Relaxed structures: Fm-3m LiCl(100) on I4mm Pb2ZrTiO6(110) [perovskite (100)]

5 cells of LiCl(100) on 2 of Pb2ZrTiO6(110), with [031] along [1-10]; the film is strained by +3.1% and +0.0% in the plane and −0.8% along its normal. The learned potential PET-MAD placed the film on the substrate, for up to three pairs of terminations. DFT then relaxed up to 6 Å on each side of the interface, with the rest of the substrate held and the rest of the film rigid, and the same atoms of each slab alone.

The interface (40 Cl, 40 Li, 60 O, 20 Pb, 10 Ti and 10 Zr atoms), relaxed in r2SCAN+rVV10:
180
Lattice="5.5953 5.7694 0 -5.9489 5.7694 0 0 0 51.84" pbc="T T F"
Pb 1.295 1.424 6.644
O -0.97 1.56 6.615
Pb 1.118 7.194 6.644
O -1.147 7.33 6.615
O 1.714 3.699 6.745
Pb -1.673 3.858 6.714
O 1.538 9.468 6.745
Pb -1.85 9.628 6.714
O -0.028 5.157 8.505
O -2.957 5.531 8.533
O 2.815 5.531 8.533
O -0.205 10.926 8.505
Ti 1.473 4.09 8.566
Zr -1.453 6.898 8.609
Zr 4.319 6.898 8.609
Ti 1.296 9.859 8.566
O 0.628 2.261 8.71
O -2.338 2.858 8.665
O 0.451 8.031 8.71
O -2.515 8.627 8.665
O -4.027 3.916 10.577
O 1.745 3.916 10.577
O -1.053 1.112 10.698
Pb -1.587 4.093 10.67
O -1.23 6.881 10.698
Pb -4.517 7.1 10.723
Pb 1.255 7.1 10.723
Pb -1.764 9.862 10.67
Ti -1.277 1.239 12.655
O 0.276 2.449 12.655
O -2.594 2.515 12.655
Zr -4.265 4.136 12.655
Zr 1.508 4.136 12.655
O -2.616 5.418 12.655
O 3.156 5.418 12.655
O -5.667 5.496 12.655
O 0.105 5.496 12.655
Ti -1.454 7.008 12.655
O 0.1 8.218 12.655
O -2.77 8.285 12.655
O -1.081 1.049 14.606
O -1.258 6.818 14.606
O -4.056 3.934 14.724
O 1.716 3.933 14.724
Pb -1.526 4.279 14.665
Pb -4.501 7.164 14.665
Pb 1.271 7.164 14.665
Pb -1.703 10.049 14.665
Zr -1.29 1.251 16.674
O 0.358 2.534 16.674
O -2.692 2.611 16.674
Ti -4.252 4.124 16.674
Ti 1.52 4.124 16.674
O -2.698 5.334 16.674
O 3.074 5.334 16.674
O -5.568 5.4 16.674
O 0.204 5.4 16.674
Zr -1.467 7.021 16.674
O 0.182 8.303 16.674
O -2.869 8.38 16.674
O -4.056 3.934 18.624
O 1.716 3.933 18.624
O -1.081 1.049 18.742
Pb -1.526 4.279 18.683
O -1.258 6.818 18.742
Pb -4.501 7.164 18.683
Pb 1.271 7.164 18.683
Pb -1.703 10.049 18.683
O 3.147 5.389 20.599
O 0.123 8.231 20.623
O 2.959 8.238 20.644
Ti -1.287 1.25 20.683
O 0.223 2.451 20.683
Zr -4.199 4.135 20.693
Zr 1.479 4.086 20.674
O -2.625 5.476 20.67
O 0.163 5.552 20.723
Ti -1.462 6.995 20.682
O -2.73 8.333 20.707
O -0.106 11.185 20.774
Pb -1.586 9.98 22.447
Pb 1.298 6.989 22.491
O 4.214 6.739 22.664
O -1.156 7.058 22.669
O 1.764 4.215 22.756
O 1.454 9.538 22.79
Pb -4.296 7.036 23.011
Pb -1.368 4.076 23.181
O 0.269 2.563 24.42
O -5.522 5.458 24.487
O -2.766 5.482 24.477
O -2.96 8.354 24.543
Ti 1.534 4.137 24.575
Ti 1.329 9.889 24.581
O 0.105 5.375 24.671
Zr 4.315 6.848 24.65
Zr -1.41 7.11 24.657
O -2.519 2.666 24.91
O 2.934 5.325 25.075
O 0.131 8.501 25.077
Li -2.439 2.72 26.838
Li 2.88 5.174 27.005
Li 0.132 8.702 27.004
Cl -3.772 4.587 27.24
Cl -0.752 0.766 27.273
Cl 1.05 3.636 27.254
Cl -1.839 7.409 27.34
Li -4.301 7.008 27.443
Li -0.274 5.575 27.696
Cl 1.545 6.983 27.717
Cl -4.247 6.937 29.982
Cl -1.776 2.392 30.105
Li 0.549 3.462 30.112
Li -3.108 4.546 30.099
Cl 2.828 4.613 30.061
Cl -0.747 5.672 30.053
Li 4.97 5.841 30.109
Li 1.601 6.997 30.107
Li -1.957 8.114 30.116
Cl 0.23 9.244 30.09
Li -1.79 2.315 32.586
Cl 0.484 3.469 32.586
Cl -3.015 4.623 32.586
Li 2.757 4.623 32.586
Li -0.742 5.777 32.586
Cl 5.03 5.777 32.586
Li -4.24 6.931 32.586
Cl 1.532 6.931 32.586
Cl -1.967 8.085 32.586
Li 0.307 9.239 32.586
Cl -1.79 2.315 35.107
Li 0.484 3.469 35.107
Li -3.015 4.623 35.107
Cl 2.757 4.623 35.107
Cl -0.742 5.777 35.107
Li 5.03 5.777 35.107
Cl -4.24 6.931 35.107
Li 1.532 6.931 35.107
Li -1.967 8.085 35.107
Cl 0.307 9.239 35.107
Li -1.79 2.315 37.628
Cl 0.484 3.469 37.628
Cl -3.015 4.623 37.628
Li 2.757 4.623 37.628
Li -0.742 5.777 37.628
Cl 5.03 5.777 37.628
Li -4.24 6.931 37.628
Cl 1.532 6.931 37.628
Cl -1.967 8.085 37.628
Li 0.307 9.239 37.628
Cl -1.79 2.315 40.149
Li 0.484 3.469 40.149
Li -3.015 4.623 40.149
Cl 2.757 4.623 40.149
Cl -0.742 5.777 40.149
Li 5.03 5.777 40.149
Cl -4.24 6.931 40.149
Li 1.532 6.931 40.149
Li -1.967 8.085 40.149
Cl 0.307 9.239 40.149
Cl 0.483 3.468 42.643
Cl -3.016 4.622 42.643
Cl 5.03 5.776 42.643
Cl 1.531 6.93 42.643
Cl -1.968 8.084 42.643
Li -1.781 2.324 42.708
Li 2.766 4.631 42.708
Li -0.732 5.785 42.708
Li -4.231 6.939 42.708
Li 0.316 9.247 42.708
Li 0.485 3.475 45.055
Li -3.013 4.629 45.055
Li 5.032 5.783 45.055
Li 1.534 6.937 45.055
Li -1.965 8.091 45.055
Cl -1.788 2.315 45.229
Cl 2.759 4.623 45.229
Cl -0.74 5.777 45.229
Cl -4.238 6.93 45.229
Cl 0.309 9.238 45.229

The strained slab of Fm-3m LiCl(100) alone (40 Cl and 40 Li atoms), relaxed in r2SCAN+rVV10:
80
Lattice="5.5953 5.7694 0 -5.9489 5.7694 0 0 0 32" pbc="T T F"
Cl 0.48 3.466 7.145
Cl -3.012 4.624 7.142
Cl 5.029 5.774 7.135
Cl 1.523 6.929 7.141
Cl -1.975 8.087 7.142
Li -1.796 2.35 7.317
Li 2.753 4.641 7.322
Li -0.732 5.791 7.322
Li -4.25 6.94 7.324
Li 0.291 9.237 7.325
Li 5.029 5.788 9.65
Cl -1.791 2.316 9.724
Li 0.484 3.478 9.655
Li -3.019 4.632 9.651
Cl 2.759 4.624 9.724
Cl -0.743 5.775 9.726
Cl -4.241 6.931 9.726
Li 1.528 6.938 9.659
Li -1.97 8.088 9.652
Cl 0.305 9.237 9.723
Li -1.791 2.316 12.222
Cl 0.482 3.47 12.222
Cl -3.016 4.624 12.222
Li 2.756 4.624 12.222
Li -0.743 5.778 12.222
Cl 5.029 5.778 12.222
Li -4.242 6.931 12.222
Cl 1.531 6.931 12.222
Cl -1.968 8.085 12.222
Li 0.305 9.239 12.222
Cl -1.791 2.316 14.743
Li 0.482 3.47 14.743
Li -3.016 4.624 14.743
Cl 2.756 4.624 14.743
Cl -0.743 5.778 14.743
Li 5.029 5.778 14.743
Cl -4.242 6.931 14.743
Li 1.531 6.931 14.743
Li -1.968 8.085 14.743
Cl 0.305 9.239 14.743
Li -1.791 2.316 17.264
Cl 0.482 3.47 17.264
Cl -3.016 4.624 17.264
Li 2.756 4.624 17.264
Li -0.743 5.778 17.264
Cl 5.029 5.778 17.264
Li -4.242 6.931 17.264
Cl 1.531 6.931 17.264
Cl -1.968 8.085 17.264
Li 0.305 9.239 17.264
Cl -1.791 2.316 19.785
Li 0.482 3.47 19.785
Li -3.016 4.624 19.785
Cl 2.756 4.624 19.785
Cl -0.743 5.778 19.785
Li 5.029 5.778 19.785
Cl -4.242 6.931 19.785
Li 1.531 6.931 19.785
Li -1.968 8.085 19.785
Cl 0.305 9.239 19.785
Li -1.782 2.324 22.344
Cl 0.481 3.469 22.279
Cl -3.017 4.623 22.279
Li 2.765 4.632 22.344
Li -0.734 5.786 22.344
Cl 5.028 5.777 22.279
Li -4.232 6.94 22.344
Cl 1.53 6.931 22.279
Cl -1.969 8.085 22.279
Li 0.315 9.248 22.344
Li 0.484 3.476 24.691
Li -3.015 4.63 24.691
Li 5.031 5.784 24.691
Li 1.532 6.938 24.691
Li -1.966 8.091 24.691
Cl -1.79 2.316 24.865
Cl 2.757 4.623 24.865
Cl -0.741 5.777 24.865
Cl -4.24 6.931 24.865
Cl 0.307 9.239 24.865

The interface (40 Cl, 40 Li, 60 O, 20 Pb, 10 Ti and 10 Zr atoms), relaxed in r2SCAN+rVV10:
180
Lattice="5.5953 5.7694 0 -5.9489 5.7694 0 0 0 51.84" pbc="T T F"
O 0.216 2.483 6.502
O -2.659 5.479 6.51
O 3.113 5.479 6.51
O 0.039 8.253 6.502
O -2.594 2.519 6.589
Zr -4.258 4.131 6.585
Zr 1.514 4.131 6.585
O 0.097 5.491 6.567
O -2.771 8.288 6.589
O -0.08 11.26 6.567
Ti -1.272 1.241 6.686
Ti -1.449 7.011 6.686
Pb -1.467 4.229 8.354
Pb -4.43 7.129 8.378
Pb 1.342 7.129 8.378
Pb -1.644 9.998 8.354
O -1.112 1.079 8.481
O 1.671 3.965 8.533
O -1.289 6.848 8.481
O 1.494 9.734 8.533
O -2.693 5.32 10.547
O 3.079 5.32 10.547
O -5.551 5.396 10.537
O 0.221 5.396 10.537
O -2.873 8.36 10.513
O 2.899 8.36 10.513
O 0.354 2.541 10.551
Ti 1.515 4.126 10.553
Zr -1.466 7.015 10.562
Zr 4.306 7.015 10.562
O 0.177 8.31 10.551
Ti 1.338 9.896 10.553
O -4.056 3.934 12.478
O 1.716 3.933 12.478
Pb -1.526 4.279 12.537
Pb -4.501 7.164 12.537
Pb 1.271 7.164 12.537
Pb -1.703 10.049 12.537
O -1.081 1.049 12.596
O -1.258 6.818 12.596
Ti -1.277 1.239 14.546
O 0.276 2.449 14.546
O -2.594 2.515 14.546
Zr -4.265 4.136 14.546
Zr 1.508 4.136 14.546
O -2.616 5.418 14.546
O 3.156 5.418 14.546
O -5.667 5.496 14.546
O 0.105 5.496 14.546
Ti -1.454 7.008 14.546
O 0.1 8.218 14.546
O -2.77 8.285 14.546
O -1.081 1.049 16.497
O -1.258 6.818 16.497
O -4.056 3.934 16.614
O 1.716 3.933 16.614
Pb -1.526 4.279 16.556
Pb -4.501 7.164 16.556
Pb 1.271 7.164 16.556
Pb -1.703 10.049 16.556
Zr -1.29 1.251 18.565
O 0.358 2.534 18.565
O -2.692 2.611 18.565
Ti -4.252 4.124 18.565
Ti 1.52 4.124 18.565
O -2.698 5.334 18.565
O 3.074 5.334 18.565
O -5.568 5.4 18.565
O 0.204 5.4 18.565
Zr -1.467 7.021 18.565
O 0.182 8.303 18.565
O -2.869 8.38 18.565
O 1.629 3.906 20.531
Pb -1.371 4.306 20.527
Pb -4.476 7.199 20.511
Pb 1.36 7.162 20.474
O 1.544 9.689 20.505
O -1.069 1.081 20.637
O -1.255 6.733 20.635
Pb -1.611 10.121 20.589
O 0.325 8.02 22.422
O -0.274 10.991 22.507
O 0.493 2.239 22.562
Zr -4.181 4.14 22.572
O -0.099 5.169 22.624
O 2.952 5.641 22.567
Ti -1.399 7.092 22.593
O -2.559 8.502 22.58
Ti -1.272 1.28 22.655
O -2.411 2.737 22.728
Zr 1.607 4.102 22.66
O -2.776 5.626 22.775
O -1.019 6.926 24.437
O -0.938 0.981 24.472
Pb -1.316 4.602 24.459
Pb 1.271 7.322 24.523
Pb -1.319 10.131 24.489
Pb 1.334 1.441 24.585
O 0.996 9.57 24.565
O 1.451 3.754 24.692
Li 1.657 3.921 26.532
Cl 0.074 2.419 27.555
Cl 1.061 5.92 27.576
Cl -2.365 6.835 27.605
Cl -1.193 10.478 27.607
Cl -3.37 3.424 27.671
Li 3.527 6.991 27.767
Li -1.237 4.677 27.922
Li -4.492 5.623 27.862
Li -0.261 8.129 27.853
Li 0.192 2.373 30.163
Li -3.383 3.438 30.204
Cl 2.385 3.507 30.215
Cl -1.102 4.629 30.245
Li 1.202 5.723 30.192
Cl -4.619 5.798 30.22
Cl 3.445 6.941 30.184
Li -2.417 7.045 30.151
Cl -0.088 8.105 30.213
Li -1.351 10.4 30.192
Cl 0.11 2.334 32.722
Cl -3.388 3.488 32.722
Li 2.384 3.488 32.722
Li -1.115 4.642 32.722
Li -4.613 5.796 32.722
Cl 1.159 5.796 32.722
Cl -2.34 6.95 32.722
Li 3.432 6.95 32.722
Li -0.067 8.104 32.722
Cl -1.292 10.411 32.722
Li 0.11 2.334 35.243
Li -3.388 3.488 35.243
Cl 2.384 3.488 35.243
Cl -1.115 4.642 35.243
Cl -4.613 5.796 35.243
Li 1.159 5.796 35.243
Li -2.34 6.95 35.243
Cl 3.432 6.95 35.243
Cl -0.067 8.104 35.243
Li -1.292 10.411 35.243
Cl 0.11 2.334 37.764
Cl -3.388 3.488 37.764
Li 2.384 3.488 37.764
Li -1.115 4.642 37.764
Li -4.613 5.796 37.764
Cl 1.159 5.796 37.764
Cl -2.34 6.95 37.764
Li 3.432 6.95 37.764
Li -0.067 8.104 37.764
Cl -1.292 10.411 37.764
Li 0.11 2.334 40.285
Li -3.388 3.488 40.285
Cl 2.384 3.488 40.285
Cl -1.115 4.642 40.285
Cl -4.613 5.796 40.285
Li 1.159 5.796 40.285
Li -2.34 6.95 40.285
Cl 3.432 6.95 40.285
Cl -0.067 8.104 40.285
Li -1.292 10.411 40.285
Cl 0.109 2.333 42.779
Cl -3.389 3.487 42.779
Li 2.393 3.497 42.844
Li -1.106 4.651 42.844
Li -4.604 5.804 42.844
Cl 1.158 5.795 42.779
Cl -2.341 6.949 42.779
Li 3.441 6.958 42.844
Li -0.057 8.112 42.844
Cl -1.293 10.411 42.779
Li 0.112 2.341 45.191
Li -3.387 3.494 45.191
Li 1.16 5.802 45.191
Li -2.338 6.956 45.191
Li -1.29 10.418 45.191
Cl 2.385 3.488 45.365
Cl -1.113 4.642 45.365
Cl -4.612 5.796 45.365
Cl 3.434 6.949 45.365
Cl -0.065 8.103 45.365
